Relaxed structures from a DFT study of cyclo[CH2CH2CHCHCH] adsorbed on Si-terminated Mo3Si(110)

They can include metastable forms and reference structures, such as a clean host or a free molecule. Learned potentials proposed many of the starting structures, and made any amorphous part.

A slab (C5H7Mo48Si24), relaxed in rev-vdW-DF2 with the first 32 atoms held:
84
Lattice="11.9807 0 0 -3.9936 11.2955 0 0 0 25" pbc="T T F"
Si 5.99 0 6
Si 9.984 1.412 6
Si 1.997 2.824 6
Si 5.99 4.236 6
Si -1.997 5.648 6
Si 1.997 7.06 6
Si 5.99 8.472 6
Si -1.997 9.884 6
Mo 0.499 0.706 6.865
Mo 3.494 0.706 6.865
Mo -0.499 3.53 6.865
Mo 8.486 3.53 6.865
Mo 4.493 6.354 6.865
Mo 7.488 6.354 6.865
Mo 0.499 9.178 6.865
Mo 3.494 9.178 6.865
Mo 7.987 0.706 7.729
Mo 5.99 2.118 7.729
Mo 3.994 3.53 7.729
Mo 1.997 4.942 7.729
Mo 0 6.354 7.729
Mo -1.997 7.766 7.729
Mo 7.987 9.178 7.729
Mo 5.99 10.589 7.729
Mo 1.498 2.118 8.594
Mo 10.483 2.118 8.594
Mo 6.489 4.942 8.594
Mo 9.485 4.942 8.594
Mo 2.496 7.766 8.594
Mo 5.491 7.766 8.594
Mo -1.498 10.589 8.594
Mo 1.498 10.589 8.594
Si 3.987 1.402 9.431
Si 7.997 2.832 9.437
Si -0.007 4.218 9.434
Si 4.003 5.658 9.431
Si 7.986 7.06 9.447
Si 0.007 8.485 9.437
Si 3.983 9.87 9.437
Si 0.001 0.009 9.45
Mo 9.439 0.615 10.32
Mo 6.546 0.791 10.317
Mo 5.432 3.444 10.32
Mo 2.558 3.612 10.319
Mo 1.442 6.262 10.314
Mo -1.433 6.428 10.304
Mo 6.543 9.268 10.313
Mo -2.555 9.129 10.351
Mo 2.005 0.712 11.142
Mo 0.002 10.6 11.148
Mo 0.005 2.113 11.161
Mo 9.985 3.53 11.158
Mo 7.986 4.931 11.158
Mo 5.985 6.346 11.155
Mo 3.989 7.76 11.154
Mo 1.989 9.172 11.156
Mo 8.427 7.681 12.039
Mo 4.447 2.052 12.109
Mo 7.525 2.176 12.11
Mo 0.453 4.875 12.103
Mo 3.542 5.009 12.1
Mo -0.452 7.815 12.074
Mo 4.428 10.507 12.085
Mo 7.545 10.679 12.193
Si 6.031 0.057 12.687
Si 9.92 1.354 12.676
Si 2.044 2.887 12.686
Si 5.943 4.168 12.691
Si -1.953 5.715 12.683
Si 1.948 6.993 12.684
Si 6.036 8.543 12.665
Si -1.952 9.85 12.799
H 0.535 0.884 14.341
C -3.408 11.122 14.605
C -2.123 10.351 14.671
H 7.656 8.185 14.996
C 7.517 10.363 15.024
H -1.248 10.954 14.957
H 6.498 10.732 15.133
H -1.943 8.243 15.344
C 7.989 9.048 15.6
C -2.445 9.181 15.626
H 7.565 8.895 16.606
H -2.109 9.445 16.642

A slab (C5H7Mo48Si24), relaxed in rev-vdW-DF2 with the first 32 atoms held:
84
Lattice="11.9807 0 0 -3.9936 11.2955 0 0 0 25" pbc="T T F"
Si 5.99 0 6
Si 9.984 1.412 6
Si 1.997 2.824 6
Si 5.99 4.236 6
Si -1.997 5.648 6
Si 1.997 7.06 6
Si 5.99 8.472 6
Si -1.997 9.884 6
Mo 0.499 0.706 6.865
Mo 3.494 0.706 6.865
Mo -0.499 3.53 6.865
Mo 8.486 3.53 6.865
Mo 4.493 6.354 6.865
Mo 7.488 6.354 6.865
Mo 0.499 9.178 6.865
Mo 3.494 9.178 6.865
Mo 7.987 0.706 7.729
Mo 5.99 2.118 7.729
Mo 3.994 3.53 7.729
Mo 1.997 4.942 7.729
Mo 0 6.354 7.729
Mo -1.997 7.766 7.729
Mo 7.987 9.178 7.729
Mo 5.99 10.589 7.729
Mo 1.498 2.118 8.594
Mo 10.483 2.118 8.594
Mo 6.489 4.942 8.594
Mo 9.485 4.942 8.594
Mo 2.496 7.766 8.594
Mo 5.491 7.766 8.594
Mo -1.498 10.589 8.594
Mo 1.498 10.589 8.594
Si 0.007 0.018 9.439
Si 3.986 1.398 9.439
Si 7.994 2.832 9.434
Si -0.008 4.219 9.435
Si 4.007 5.66 9.437
Si 7.975 7.049 9.432
Si 3.981 9.871 9.437
Si 0 8.472 9.454
Mo 9.42 0.624 10.315
Mo 6.548 0.791 10.326
Mo 5.437 3.443 10.319
Mo 2.564 3.612 10.316
Mo 1.447 6.268 10.307
Mo -2.56 9.104 10.306
Mo 6.543 9.268 10.315
Mo -1.456 6.415 10.353
Mo 7.987 4.931 11.14
Mo 1.998 0.706 11.164
Mo 0 2.123 11.16
Mo 9.973 3.527 11.15
Mo 5.995 6.354 11.152
Mo 3.991 7.764 11.162
Mo 1.999 9.179 11.166
Mo 0 10.594 11.167
Mo 4.453 2.067 12.111
Mo 7.54 2.194 12.123
Mo 0.447 4.887 12.073
Mo 3.539 5.009 12.106
Mo 8.446 7.699 12.062
Mo -0.455 7.828 12.064
Mo 4.449 10.525 12.105
Mo 7.539 10.651 12.106
Si 6.04 0.072 12.694
Si 9.948 1.337 12.673
Si 2.037 2.895 12.684
Si 5.953 4.197 12.687
Si 1.942 6.993 12.689
Si 6.04 8.53 12.679
Si -2.042 9.809 12.689
Si 9.978 5.636 12.845
H 8 2.832 14.526
H 10.369 3.29 14.684
C 9.639 5.394 14.781
H 7.872 6.81 15.045
C 8.238 5.782 15.114
H -1.591 6.068 15.227
C 9.742 3.943 15.312
C 8.283 3.448 15.42
C 7.481 4.719 15.452
H 6.424 4.762 15.723
H 8.109 2.789 16.285
H 10.197 3.964 16.316

A slab (C5H7Mo48Si24), relaxed in rev-vdW-DF2 with the first 32 atoms held:
84
Lattice="11.9807 0 0 -3.9936 11.2955 0 0 0 25" pbc="T T F"
Si 5.99 0 6
Si 9.984 1.412 6
Si 1.997 2.824 6
Si 5.99 4.236 6
Si -1.997 5.648 6
Si 1.997 7.06 6
Si 5.99 8.472 6
Si -1.997 9.884 6
Mo 0.499 0.706 6.865
Mo 3.494 0.706 6.865
Mo -0.499 3.53 6.865
Mo 8.486 3.53 6.865
Mo 4.493 6.354 6.865
Mo 7.488 6.354 6.865
Mo 0.499 9.178 6.865
Mo 3.494 9.178 6.865
Mo 7.987 0.706 7.729
Mo 5.99 2.118 7.729
Mo 3.994 3.53 7.729
Mo 1.997 4.942 7.729
Mo 0 6.354 7.729
Mo -1.997 7.766 7.729
Mo 7.987 9.178 7.729
Mo 5.99 10.589 7.729
Mo 1.498 2.118 8.594
Mo 10.483 2.118 8.594
Mo 6.489 4.942 8.594
Mo 9.485 4.942 8.594
Mo 2.496 7.766 8.594
Mo 5.491 7.766 8.594
Mo -1.498 10.589 8.594
Mo 1.498 10.589 8.594
Si 0.004 -0.001 9.442
Si 3.983 1.401 9.427
Si 7.995 2.841 9.433
Si -0.012 4.228 9.439
Si 4.002 5.656 9.432
Si 0.011 8.485 9.436
Si 3.987 9.869 9.438
Si 7.985 7.056 9.454
Mo 9.422 0.63 10.304
Mo 6.547 0.797 10.312
Mo 5.427 3.445 10.309
Mo 2.554 3.618 10.318
Mo 1.437 6.267 10.318
Mo -1.457 6.449 10.318
Mo -2.55 9.082 10.322
Mo 6.551 9.227 10.361
Mo 3.985 7.747 11.145
Mo 0.01 10.599 11.148
Mo 2.007 0.718 11.15
Mo 0.002 2.131 11.157
Mo 9.981 3.53 11.161
Mo 7.981 4.946 11.156
Mo 5.987 6.349 11.158
Mo 2.006 9.183 11.155
Mo 7.57 10.694 12.023
Mo 4.444 2.047 12.097
Mo 7.538 2.183 12.103
Mo 0.457 4.886 12.116
Mo 3.538 5.002 12.11
Mo -0.433 7.855 12.08
Mo 4.452 10.537 12.073
Mo 8.408 7.662 12.233
Si 6.044 0.066 12.681
Si 9.943 1.339 12.686
Si 2.044 2.892 12.689
Si 5.942 4.156 12.667
Si -1.938 5.714 12.67
Si 1.952 7.001 12.688
Si -2.018 9.823 12.667
Si 5.917 8.471 12.796
H 7.401 5.22 14.528
H 5.224 6.204 14.61
C 6.169 8.203 14.7
C 7.662 8.38 14.712
H 8.133 9.356 14.789
C 8.324 7.183 14.859
H 9.386 7.123 15.093
C 7.35 6.08 15.216
C 5.952 6.763 15.221
H 5.638 8.974 15.276
H 7.608 5.686 16.214
H 5.546 6.802 16.244

A slab (C5H7Mo48Si24), relaxed in rev-vdW-DF2 with the first 32 atoms held:
84
Lattice="11.9807 0 0 -3.9936 11.2955 0 0 0 25" pbc="T T F"
Si 5.99 0 6
Si 9.984 1.412 6
Si 1.997 2.824 6
Si 5.99 4.236 6
Si -1.997 5.648 6
Si 1.997 7.06 6
Si 5.99 8.472 6
Si -1.997 9.884 6
Mo 0.499 0.706 6.865
Mo 3.494 0.706 6.865
Mo -0.499 3.53 6.865
Mo 8.486 3.53 6.865
Mo 4.493 6.354 6.865
Mo 7.488 6.354 6.865
Mo 0.499 9.178 6.865
Mo 3.494 9.178 6.865
Mo 7.987 0.706 7.729
Mo 5.99 2.118 7.729
Mo 3.994 3.53 7.729
Mo 1.997 4.942 7.729
Mo 0 6.354 7.729
Mo -1.997 7.766 7.729
Mo 7.987 9.178 7.729
Mo 5.99 10.589 7.729
Mo 1.498 2.118 8.594
Mo 10.483 2.118 8.594
Mo 6.489 4.942 8.594
Mo 9.485 4.942 8.594
Mo 2.496 7.766 8.594
Mo 5.491 7.766 8.594
Mo -1.498 10.589 8.594
Mo 1.498 10.589 8.594
Si 0.012 0.012 9.435
Si 3.98 1.398 9.439
Si 7.992 2.836 9.44
Si -0.006 4.225 9.432
Si 4.001 5.661 9.438
Si 7.98 7.042 9.436
Si 0.011 8.484 9.437
Si 3.991 9.882 9.45
Mo 9.438 0.641 10.346
Mo 6.54 0.793 10.312
Mo 5.427 3.446 10.315
Mo 2.553 3.616 10.319
Mo 1.437 6.269 10.321
Mo -1.436 6.436 10.317
Mo -2.55 9.086 10.317
Mo 6.555 9.251 10.307
Mo -0.004 2.126 11.147
Mo 9.99 3.531 11.143
Mo 1.99 0.704 11.161
Mo 7.988 4.938 11.159
Mo 5.989 6.356 11.161
Mo 3.992 7.761 11.163
Mo 1.99 9.174 11.164
Mo -0.001 10.588 11.163
Mo 4.441 2.047 12.1
Mo 7.542 2.195 12.096
Mo 0.448 4.876 12.106
Mo 3.532 5.002 12.112
Mo 8.438 7.697 12.106
Mo -0.463 7.82 12.111
Mo 4.442 10.516 12.053
Mo 7.527 10.65 12.067
Si 6.046 0.07 12.689
Si 2.037 2.882 12.685
Si 5.934 4.173 12.674
Si -1.964 5.698 12.687
Si 1.947 6.992 12.691
Si 6.034 8.544 12.689
Si -2.049 9.819 12.684
Si 9.997 1.414 12.824
H 7.627 2.717 14.466
C 10.248 1.657 14.783
H 11.105 1.012 15.037
H -0.599 3.62 15.008
H 8.39 0.458 15.079
C 10.431 3.096 15.121
C 8.94 1.305 15.516
C 8.17 2.631 15.461
C 9.265 3.655 15.504
H 9.109 4.708 15.742
H 7.378 2.742 16.216
H 9.171 1.063 16.568
